Relaxed structures from a DFT study of these cases:
- Al on In's site with added H near the interface of amorphous HfO2 on amorphous In3GaZn2O8
- Al on In's site near the interface of amorphous HfO2 on amorphous In3GaZn2O8

They can include metastable forms and reference structures, such as a clean host or a free molecule. Learned potentials proposed many of the starting structures, and made any amorphous part.

A periodic cell (Ga10HHf40In30O160Zn20, charge -1), relaxed in r2SCAN:
261
Lattice="11 0 0 0 11 0 0 0 26.6804" pbc="T T T"
O 4.34 5.702 0.32
In 1.727 9.245 0.282
O 5.053 10.979 0.528
Ga 0.849 4.073 0.726
O 3.474 8.23 0.723
O 10.518 5.371 0.916
In 9.629 1.822 0.96
Zn 5.052 1.855 1.081
O 0.415 7.755 1.12
O 6.988 5.276 1.446
Zn 6.915 7.391 1.444
O 7.465 9.607 1.462
O 8.865 7.305 1.577
In 9.637 9.357 1.825
O 0.552 2.614 1.864
O 0.721 10.167 1.937
O 1.936 4.989 2.035
In 4.824 9.472 1.968
In 1.827 0.943 2.108
In 3.676 6.449 2.107
Zn 7.243 0.388 2.214
In 8.877 5.244 2.343
O 3.548 2.145 2.396
Ga 0.743 6.432 2.403
O 9.254 0.387 2.504
Zn 5.965 4.068 2.505
O 6.394 2.215 2.557
O 9.101 3.167 2.757
O 5.384 7.576 2.767
O 3.128 10.386 3.002
O 2.147 7.295 3.275
Zn 3.04 3.75 3.361
O 4.603 4.974 3.482
O 5.828 10.668 3.481
O 10.53 5.878 3.676
Zn 4.333 0.864 3.775
In 1.571 9.185 3.787
In 10.979 3.423 3.927
O 10.29 9.043 3.901
Zn 7.764 2.299 4.016
O 0.761 1.341 4.115
O 7.903 5.584 4.236
In 10.041 0.123 4.537
In 5.795 6.522 4.67
In 9.264 7.339 4.739
O 1.872 3.797 4.91
O 7.287 8.042 4.873
O 8.073 0.569 5.033
In 6.606 9.889 5.281
O 3.657 1.477 5.415
O 9.838 3.649 5.62
O 7.102 2.996 5.703
Ga 8.099 4.571 5.839
O 3.919 6.836 5.771
O 1.796 8.884 5.818
In 1.684 1.552 6.1
O 4.575 9.735 6.108
In 2.635 5.239 6.266
O 0.094 0.136 6.351
O 6.315 5.407 6.351
O 9.804 8.139 6.577
Ga 3.392 8.395 6.592
Ga 4.314 0.433 6.824
Zn 5.511 3.54 6.883
Zn 0.331 9.266 6.998
In 7.664 1.313 7.106
O 8.865 5.465 7.302
O 6.953 10.291 7.255
O 1.007 5.631 7.438
O 5.566 1.603 7.452
O 3.799 4.154 7.535
H 9.032 10.999 7.596
In 10.54 4.099 7.671
O 2.762 0.446 7.793
O 0.878 2.407 7.897
Ga 9.108 7.172 7.937
O 9.016 2.584 8.082
Zn 6.422 6.04 8.137
In 10.41 0.748 8.425
O 2.996 8.131 8.431
O 6.34 4.098 8.816
O 7.506 7.557 8.777
O 0.507 9.825 8.888
Zn 1.367 6.722 9.007
In 7.024 9.672 9.184
O 10.358 7.084 9.283
Zn 5.406 1.292 9.433
Zn 2.141 2.093 9.357
In 2.635 10.022 9.391
In 4.348 4.463 9.579
O 7.292 1.142 9.663
O 4.856 10.394 9.671
In 8.021 3.397 9.777
O 10.077 4.335 9.817
O 5.306 6.422 9.758
O 4.013 2.459 9.923
O 9.001 9.92 9.93
O 2.669 5.665 10.188
Ga 10.517 8.821 10.284
O 10.453 1.25 10.438
In 3.72 7.428 10.608
O 2.296 0.548 10.725
O 1.274 7.906 10.728
Ga 9.79 5.945 10.818
In 6.974 7.048 11.059
In 8.579 0.573 11.223
O 1.665 3.041 11.168
O 7.98 5.244 11.178
O 6.505 9.054 11.184
O 9.126 7.625 11.402
In 10.626 3.07 11.579
Ga 5.049 10.13 11.624
O 3.427 9.142 11.681
Zn 0.742 0.398 11.804
O 8.511 2.692 11.761
In 3.554 1.962 11.957
O 4.045 4.098 12.1
In 2.049 4.876 12.082
O 10.853 9.691 12.091
O 5.411 0.899 12.249
O 10.876 5.263 12.201
O 5.273 6.808 12.488
In 1.404 8.357 12.791
Zn 8.099 4.224 12.922
O 8.066 10.713 13.026
O 10.813 1.515 13.126
In 9.14 8.815 13.119
Ga 4.99 5.152 13.231
O 2.272 6.496 13.452
O 2.605 1.003 13.576
O 5.179 9.865 13.689
O 6.413 4.143 13.768
O 1.235 3.913 13.946
O 10.705 7.576 13.935
Zn 5.816 8.032 13.95
O 7.684 7.73 14.066
Hf 6.367 0.417 14.203
O 9.255 4.658 14.406
Hf 0.081 5.66 14.387
Zn 3.367 10.382 14.367
Zn 9.775 0.728 14.657
Hf 1.177 2.054 14.677
O 2.249 8.78 14.737
O 4.339 5.314 14.99
O 5.222 1.946 15.074
O 8.083 0.431 15.396
Hf 3.121 6.964 15.391
O 0.468 10.947 15.379
Zn 8.321 6.726 15.526
O 10.416 2.428 15.659
Hf 5.84 3.912 15.737
O 4.89 7.977 15.675
O 1.53 5.839 15.96
O 2.461 2.4 16.221
O 5.851 10.772 16.175
O 10.035 5.988 16.272
O 3.108 10.755 16.316
O 7.51 2.817 16.357
Hf 9.274 3.904 16.402
O 6.986 5.455 16.36
Hf 1.357 9.748 16.651
Hf 4.352 1.238 16.831
O 7.649 7.944 17.043
Hf 5.816 8.937 17.187
Hf 7.798 0.93 17.313
O 4.692 3.414 17.326
O 2.518 7.831 17.337
O 10.812 8.307 17.387
O 0.117 4.097 17.612
Hf 0.64 6.436 17.704
O 9.49 10.686 17.657
Hf 2 3.322 17.91
O 8.626 4.644 18.213
O 5.949 1.284 18.308
O 9.228 2.061 18.286
Hf 7.088 6.024 18.33
Hf 9.04 8.814 18.329
O 5.311 7.386 18.419
O 4.502 9.892 18.535
O 7.233 10.034 18.519
O 1.293 10.669 18.479
O 3.365 1.902 18.672
O 2.185 5.163 18.757
O 0.891 2.127 19.13
Hf 10.483 0.553 19.24
O 5.985 4.825 19.34
Hf 3.588 8.138 19.333
Hf 5.244 3.008 19.427
Hf 10.037 3.662 19.438
O 10.671 5.855 19.525
O 8.351 7.186 19.487
O 1.462 7.699 19.744
O 10.008 9.482 20.003
Hf 5.915 10.698 20.036
Hf 2.508 0.658 20.068
O 6.821 2.433 20.509
O 4.52 1.026 20.721
O 9.828 1.926 20.73
O 8.708 4.491 20.739
Hf 1.521 5.763 20.658
O 3.62 6.593 20.66
O 2.728 9.685 20.719
O 5.117 9.047 20.93
O 0.651 0.168 21.011
O 4.284 3.683 21.126
O 0.483 3.978 21.05
Hf 9.291 6.337 21.143
Hf 0.707 9.063 21.192
O 7.353 10.666 21.389
O 2.308 1.91 21.706
O 0.095 6.967 21.9
Hf 7.492 3.462 22.002
Hf 0.331 2.128 22.084
O 8.03 7.606 22.096
Hf 4.401 5.483 22.196
O 6.413 5.184 22.384
O 2.267 5.625 22.544
Hf 4.152 2.131 22.64
Hf 3.92 9.115 22.579
Hf 8.21 9.521 22.669
O 1.97 8.548 22.816
O 10.223 9.395 22.802
O 4.191 0.016 23.115
O 8.856 5.353 23.09
O 6.19 2.338 23.262
O 8.89 2.592 23.294
O 4.817 7.344 23.275
O 4.043 4.04 23.607
O 0.614 0.654 23.738
O 0.444 3.23 23.813
Hf 7.258 6.57 23.803
Hf 1.354 6.858 23.832
O 7.273 8.633 24.267
O 8.613 10.905 24.274
Hf 9.734 4.178 24.541
O 3.226 1.83 24.56
Hf 7.515 1.693 24.7
Hf 10.514 10.229 24.701
O 6.134 0.169 24.941
O 10.933 5.89 24.906
O 3.762 9.175 24.852
O 5.761 5.763 25.003
O 2.808 6.287 25.051
O 0.599 8.488 25.243
Hf 4.122 0.099 25.264
Hf 1.182 1.866 25.287
O 8.052 3.494 25.51
O 8.399 6.254 25.499
Hf 3.884 4.276 25.578
Hf 4.488 7.357 25.589
Hf 7.293 9.856 26.075
O 10.837 0.544 26.215
O 10.602 3.103 26.18
O 9.301 9.12 26.211
O 5.315 3.101 26.334
O 2.176 3.511 26.263
Zn 6.77 4.676 26.319
Hf 10.032 7.095 26.354
O 2.379 0.286 26.495
O 6.046 8.263 26.562
O 7.918 0.944 26.674

A periodic cell (Ga10HHf40In30O160Zn20, charge -1), relaxed in r2SCAN:
261
Lattice="11 0 0 0 11 0 0 0 26.6804" pbc="T T T"
O 4.378 5.745 0.313
In 1.728 9.26 0.294
O 5.088 10.995 0.513
Ga 0.84 4.104 0.716
O 3.492 8.274 0.709
O 10.484 5.388 0.875
In 9.636 1.835 0.959
Zn 5.104 1.869 1.064
O 0.395 7.792 1.131
O 7.021 5.303 1.412
Zn 6.909 7.398 1.444
O 7.435 9.663 1.486
O 8.855 7.354 1.579
In 9.642 9.384 1.814
O 0.596 2.636 1.893
O 1.951 5.109 1.901
O 0.727 10.206 1.944
In 4.861 9.517 1.979
In 1.869 0.965 2.052
In 3.682 6.516 2.086
Zn 7.249 0.399 2.33
In 8.898 5.274 2.329
O 3.585 2.172 2.368
Ga 0.763 6.484 2.425
O 9.261 0.403 2.496
O 6.425 2.251 2.538
Zn 5.984 4.111 2.468
O 9.142 3.196 2.736
O 5.387 7.623 2.765
O 3.146 10.426 2.969
Zn 3.061 3.834 3.213
O 2.158 7.377 3.263
O 4.635 5.027 3.423
O 10.511 5.948 3.65
O 5.804 10.702 3.565
Zn 4.303 0.916 3.792
In 1.584 9.254 3.789
O 10.292 9.081 3.916
Zn 7.792 2.421 3.981
In 10.995 3.402 3.96
O 0.71 1.287 4.234
O 7.891 5.619 4.203
In 9.983 0.118 4.551
O 1.848 4.059 4.621
In 5.704 6.572 4.694
In 9.222 7.374 4.682
O 7.253 8.078 4.868
O 8.035 0.669 4.96
O 3.502 1.371 5.423
In 6.644 9.927 5.354
O 9.762 3.652 5.597
O 7.059 3.072 5.677
Ga 8.083 4.651 5.822
O 3.822 6.791 5.766
O 1.879 9.149 5.85
In 1.524 1.355 6.239
O 6.368 5.493 6.338
In 2.481 4.994 6.375
O 4.734 9.665 6.352
O 10.737 0.091 6.548
O 9.795 8.03 6.565
Ga 3.395 8.341 6.612
Ga 4.236 0.402 6.809
Zn 5.528 3.562 6.872
In 7.66 1.431 6.977
Zn 0.305 9.165 6.973
O 7.48 10.351 7.227
O 1.439 3.123 7.305
O 5.566 1.529 7.372
O 8.825 5.329 7.414
O 0.891 5.823 7.379
In 10.582 4.057 7.63
O 3.995 4.386 7.577
O 2.715 0.393 7.822
Ga 9.086 7.078 7.93
O 9.161 2.292 8.08
Zn 6.361 6.003 8.149
O 3.012 8.115 8.464
In 10.233 0.426 8.679
H 0.683 1.525 8.678
O 7.478 7.55 8.735
O 6.386 4.005 8.811
O 0.503 9.623 8.901
Zn 1.35 6.708 9.001
In 6.981 9.647 9.092
Zn 2.059 2.087 9.314
O 10.298 6.99 9.311
Zn 5.392 1.289 9.373
In 2.615 9.989 9.427
In 4.387 4.401 9.641
O 4.896 10.376 9.606
O 7.27 1.153 9.667
In 8.067 3.312 9.755
O 10.063 4.209 9.797
O 5.334 6.357 9.797
O 9.022 9.947 9.759
O 3.946 2.396 9.866
O 2.662 5.597 10.159
Ga 10.483 8.708 10.314
In 3.701 7.363 10.559
O 10.278 1.123 10.656
O 2.271 0.472 10.799
Ga 9.768 5.872 10.804
O 1.243 7.785 10.767
In 6.976 7.047 11.064
O 6.56 9.077 11.137
O 1.618 2.985 11.165
O 7.983 5.237 11.167
In 8.393 0.534 11.306
O 9.118 7.629 11.394
In 10.579 2.988 11.642
O 3.448 9.103 11.588
Ga 5.064 10.096 11.591
O 8.441 2.682 11.801
Zn 0.697 0.341 11.863
In 3.521 1.903 11.925
In 2.019 4.834 12.049
O 4.044 4.06 12.057
O 10.832 9.616 12.091
O 5.414 0.865 12.225
O 10.842 5.202 12.192
O 5.268 6.793 12.486
In 1.397 8.299 12.794
Zn 8.077 4.233 12.927
O 8.009 10.615 13.073
O 10.816 1.476 13.211
Ga 4.963 5.13 13.214
In 9.145 8.76 13.159
O 2.259 6.439 13.448
O 2.635 0.999 13.61
O 5.159 9.828 13.665
O 6.393 4.145 13.77
O 1.239 3.878 13.938
O 10.703 7.524 13.946
Zn 5.805 8.002 13.962
O 7.672 7.66 14.055
Hf 6.339 0.386 14.222
O 9.255 4.61 14.417
Hf 0.08 5.611 14.392
Zn 3.362 10.354 14.372
Hf 1.201 2.031 14.698
O 2.256 8.749 14.713
Zn 9.792 0.714 14.753
O 4.321 5.289 14.976
O 5.223 1.935 15.085
O 8.066 0.44 15.405
Hf 3.112 6.936 15.387
O 0.478 10.911 15.406
Zn 8.313 6.699 15.544
O 10.452 2.415 15.717
Hf 5.833 3.908 15.741
O 4.88 7.951 15.682
O 1.528 5.805 15.965
O 2.479 2.394 16.243
O 5.825 10.745 16.164
O 10.034 5.966 16.27
O 3.104 10.738 16.319
O 7.507 2.819 16.368
Hf 9.28 3.883 16.421
O 6.959 5.457 16.375
Hf 1.369 9.724 16.685
Hf 4.339 1.232 16.838
O 7.649 7.944 17.038
Hf 5.809 8.921 17.189
Hf 7.793 0.938 17.328
O 4.691 3.417 17.335
O 2.502 7.819 17.327
O 10.801 8.296 17.396
O 0.121 4.107 17.636
Hf 0.637 6.425 17.706
O 9.484 10.692 17.664
Hf 2.004 3.327 17.922
O 8.626 4.649 18.217
O 5.942 1.279 18.305
O 9.226 2.071 18.288
Hf 7.084 6.02 18.341
Hf 9.034 8.816 18.335
O 5.308 7.382 18.429
O 4.496 9.889 18.53
O 7.225 10.032 18.515
O 1.29 10.663 18.492
O 3.365 1.903 18.681
O 2.19 5.168 18.767
O 0.894 2.126 19.136
Hf 10.482 0.558 19.246
Hf 5.242 3.009 19.433
Hf 10.038 3.672 19.45
O 5.982 4.827 19.352
Hf 3.596 8.142 19.356
O 10.675 5.868 19.533
O 8.348 7.192 19.489
O 1.475 7.71 19.754
O 10.006 9.488 20.008
Hf 5.906 10.698 20.031
Hf 2.504 0.671 20.082
O 6.83 2.443 20.498
O 4.523 1.037 20.721
O 9.826 1.934 20.729
O 8.71 4.51 20.741
Hf 1.526 5.773 20.668
O 3.624 6.591 20.67
O 2.727 9.7 20.73
O 5.105 9.043 20.919
O 0.645 0.178 21.018
O 4.29 3.692 21.136
O 0.484 3.986 21.055
Hf 9.296 6.355 21.149
Hf 0.707 9.073 21.199
O 7.345 10.672 21.379
O 2.306 1.921 21.714
O 0.102 6.982 21.903
Hf 7.488 3.48 21.994
Hf 0.325 2.137 22.093
O 8.035 7.631 22.09
Hf 4.408 5.494 22.213
O 6.421 5.206 22.377
Hf 4.156 2.145 22.645
O 2.268 5.637 22.555
Hf 3.918 9.133 22.584
Hf 8.214 9.544 22.668
O 1.971 8.566 22.824
O 10.229 9.404 22.807
O 4.205 0.032 23.11
O 8.866 5.381 23.089
O 6.194 2.358 23.252
O 8.904 2.618 23.276
O 4.817 7.367 23.27
O 4.044 4.051 23.621
O 0.613 0.67 23.74
O 0.451 3.246 23.817
Hf 7.265 6.603 23.798
Hf 1.361 6.876 23.841
O 7.271 8.667 24.262
O 8.626 10.935 24.255
Hf 9.744 4.202 24.535
O 3.223 1.83 24.553
Hf 7.531 1.714 24.687
Hf 10.513 10.246 24.706
O 3.766 9.198 24.844
O 6.141 0.199 24.927
O 10.937 5.91 24.904
O 5.767 5.788 24.981
O 2.817 6.31 25.059
Hf 4.133 0.116 25.261
Hf 1.192 1.882 25.286
O 0.596 8.505 25.251
O 8.061 3.522 25.489
O 8.399 6.297 25.489
Hf 3.882 4.315 25.591
Hf 4.507 7.387 25.585
Hf 7.287 9.901 26.093
O 10.858 0.555 26.222
O 10.611 3.111 26.187
O 9.292 9.16 26.22
O 5.319 3.137 26.33
O 2.181 3.518 26.263
Zn 6.777 4.703 26.294
Hf 10.029 7.116 26.356
O 2.399 0.308 26.512
O 7.94 0.974 26.643
O 6.063 8.285 26.56

A periodic cell (Ga10HHf40In30O160Zn20, net moment 1 μB), relaxed in r2SCAN:
261
Lattice="11 0 0 0 11 0 0 0 26.6804" pbc="T T T"
O 4.338 5.747 0.327
In 1.713 9.254 0.263
O 5.054 0.018 0.512
Ga 0.831 4.09 0.743
O 3.466 8.268 0.72
O 10.498 5.398 0.913
In 9.614 1.842 0.954
Zn 5.055 1.883 1.084
O 0.392 7.79 1.124
O 6.997 5.306 1.427
Zn 6.894 7.393 1.418
O 7.404 9.662 1.474
O 8.841 7.346 1.576
In 9.597 9.394 1.794
O 0.575 2.616 1.913
O 0.683 10.22 1.897
In 1.871 0.958 1.98
O 1.931 5.06 1.98
In 4.851 9.514 1.955
In 3.645 6.514 2.107
Zn 7.204 0.427 2.267
In 8.875 5.268 2.343
O 3.559 2.164 2.416
Ga 0.718 6.461 2.406
O 9.216 0.412 2.481
O 6.418 2.282 2.507
Zn 5.918 4.125 2.455
O 9.13 3.2 2.76
O 5.375 7.616 2.753
O 3.113 10.415 2.929
Zn 3.02 3.805 3.291
O 2.1 7.353 3.286
O 4.591 5.028 3.462
O 5.771 10.721 3.531
O 10.493 5.933 3.668
In 1.514 9.26 3.699
Zn 4.224 0.86 3.834
O 10.243 9.091 3.888
Zn 7.735 2.436 3.974
In 10.987 3.376 3.978
O 7.878 5.622 4.24
O 0.676 1.266 4.257
In 9.923 0.129 4.517
In 5.757 6.587 4.653
In 9.225 7.379 4.681
O 1.844 3.954 4.779
O 7.267 8.104 4.867
O 7.985 0.694 4.956
In 6.619 9.952 5.315
O 3.472 1.372 5.48
O 9.783 3.638 5.63
O 3.798 6.93 5.63
O 7.037 3.102 5.685
O 1.822 9.327 5.754
Ga 8.09 4.645 5.852
In 1.518 1.144 6.226
In 2.591 5.273 6.208
O 4.704 9.748 6.283
O 6.307 5.509 6.352
O 10.632 0.043 6.521
Ga 3.334 8.487 6.505
O 9.875 7.944 6.566
Ga 4.238 0.443 6.891
Zn 5.491 3.612 6.89
In 7.608 1.432 6.978
Zn 0.299 9.175 6.984
O 7.415 10.357 7.213
O 5.543 1.599 7.419
O 8.831 5.309 7.43
O 3.817 4.278 7.508
O 0.998 5.537 7.463
H 5.294 7.514 7.528
In 10.572 3.977 7.66
O 2.72 0.306 7.897
O 0.843 2.257 7.917
Ga 9.141 7.035 7.951
O 9.067 2.341 8.081
Zn 6.218 6.175 8.135
O 2.801 8.109 8.237
In 10.297 0.592 8.564
O 6.321 4.171 8.791
O 7.553 7.531 8.797
O 0.475 9.773 8.863
Zn 1.461 6.725 8.966
In 7.01 9.64 9.094
Zn 2.124 1.941 9.348
O 10.418 7.029 9.291
Zn 5.395 1.3 9.425
In 2.62 9.796 9.522
In 4.297 4.474 9.571
O 4.968 10.371 9.597
O 7.266 1.261 9.694
In 7.992 3.399 9.743
O 9.025 10.044 9.729
O 10.033 4.256 9.795
O 3.976 2.451 9.883
O 5.249 6.444 9.879
O 2.628 5.657 10.239
Ga 10.496 8.81 10.256
O 10.415 1.207 10.52
O 2.304 0.46 10.734
O 1.346 8.043 10.707
Ga 9.798 5.918 10.785
In 7.003 7.063 11.027
In 3.726 7.205 11.148
In 8.497 0.586 11.238
O 1.641 2.965 11.189
O 8.005 5.268 11.185
O 6.644 9.096 11.182
O 9.168 7.673 11.337
In 10.589 3.041 11.582
O 3.538 9.175 11.617
Ga 5.147 10.132 11.573
Zn 0.752 0.4 11.843
O 8.481 2.706 11.764
In 3.551 1.924 11.929
O 4.048 4.085 12.09
In 2.017 4.792 12.113
O 10.798 9.706 12.074
O 5.429 0.899 12.227
O 10.863 5.249 12.184
O 5.385 6.775 12.564
In 1.333 8.367 12.792
Zn 8.047 4.215 12.912
O 8.066 10.722 13.043
In 9.122 8.817 13.102
O 10.813 1.523 13.154
O 2.577 6.604 13.186
Ga 4.976 5.108 13.269
O 2.603 1.005 13.571
O 5.21 9.868 13.687
O 6.39 4.102 13.803
O 10.704 7.521 13.88
O 1.224 3.943 13.968
Zn 5.868 8.059 14
O 7.722 7.71 14.07
Hf 6.357 0.439 14.223
Zn 3.378 10.379 14.335
O 9.194 4.607 14.418
Hf 10.97 5.606 14.384
Zn 9.77 0.731 14.671
Hf 1.175 2.043 14.691
O 2.237 8.781 14.68
O 4.305 5.306 15.005
O 5.191 1.944 15.096
O 8.074 0.454 15.402
Hf 3.135 7.004 15.354
O 0.473 10.951 15.378
Zn 8.284 6.726 15.57
O 10.424 2.435 15.668
O 4.893 7.989 15.683
Hf 5.809 3.911 15.777
O 1.482 5.932 15.839
O 2.453 2.388 16.232
O 5.854 10.781 16.187
O 9.996 5.97 16.263
O 3.11 10.732 16.29
O 7.475 2.821 16.383
Hf 9.251 3.876 16.433
O 6.937 5.471 16.383
Hf 1.357 9.753 16.668
Hf 4.333 1.218 16.852
O 7.64 7.962 17.047
Hf 5.811 8.954 17.209
Hf 7.784 0.934 17.326
O 2.507 7.843 17.295
O 4.645 3.423 17.35
O 10.8 8.307 17.376
O 0.136 4.126 17.594
Hf 0.645 6.436 17.664
O 9.478 10.701 17.663
Hf 2.019 3.332 17.915
O 8.62 4.665 18.218
O 5.939 1.292 18.32
O 9.236 2.096 18.252
Hf 9.04 8.825 18.335
Hf 7.071 6.037 18.35
O 5.305 7.406 18.434
O 4.487 9.921 18.53
O 7.224 10.044 18.529
O 1.287 10.686 18.473
O 3.356 1.892 18.679
O 2.185 5.199 18.722
O 0.889 2.152 19.126
Hf 10.481 0.58 19.232
O 5.973 4.832 19.349
Hf 5.232 3.014 19.444
Hf 10.046 3.694 19.434
Hf 3.592 8.164 19.36
O 10.674 5.886 19.506
O 8.342 7.206 19.491
O 1.476 7.732 19.739
O 10.007 9.5 20
Hf 5.903 10.721 20.044
Hf 2.498 0.682 20.091
O 6.821 2.451 20.506
Hf 1.522 5.793 20.643
O 4.513 1.054 20.731
O 9.82 1.956 20.71
O 8.711 4.515 20.735
O 3.617 6.602 20.659
O 2.716 9.716 20.732
O 5.09 9.061 20.919
O 0.634 0.195 21.008
O 0.483 4.006 21.04
O 4.272 3.704 21.135
Hf 9.29 6.361 21.141
Hf 0.698 9.086 21.194
O 7.337 10.684 21.392
O 2.293 1.936 21.716
O 0.096 6.993 21.886
Hf 7.486 3.492 21.996
Hf 0.311 2.156 22.083
O 8.024 7.626 22.093
Hf 4.392 5.505 22.211
O 6.405 5.212 22.382
O 2.255 5.648 22.538
Hf 4.143 2.161 22.65
Hf 3.904 9.143 22.589
Hf 8.203 9.54 22.666
O 1.959 8.572 22.822
O 10.218 9.412 22.799
O 4.185 0.043 23.114
O 8.852 5.378 23.086
O 6.183 2.37 23.255
O 8.894 2.62 23.279
O 4.8 7.375 23.276
O 4.03 4.065 23.622
O 0.599 0.682 23.727
O 0.431 3.261 23.816
Hf 7.252 6.597 23.802
Hf 1.344 6.877 23.828
O 7.267 8.659 24.265
O 8.61 10.93 24.256
Hf 9.72 4.214 24.543
O 3.208 1.848 24.558
Hf 7.517 1.714 24.68
Hf 10.502 10.258 24.694
O 6.126 0.197 24.921
O 10.925 5.916 24.907
O 3.741 9.207 24.856
O 5.752 5.796 24.999
O 2.796 6.311 25.053
O 0.577 8.511 25.239
Hf 4.118 0.128 25.259
Hf 1.168 1.903 25.271
O 8.043 3.515 25.496
O 8.394 6.274 25.494
Hf 3.859 4.318 25.594
Hf 4.48 7.387 25.589
Hf 7.274 9.899 26.076
O 10.834 0.578 26.203
O 10.596 3.133 26.2
O 9.281 9.158 26.218
O 5.292 3.149 26.349
O 2.167 3.515 26.285
Zn 6.758 4.694 26.304
Hf 10.02 7.119 26.355
O 2.375 0.316 26.506
O 7.92 0.969 26.644
O 6.034 8.296 26.556
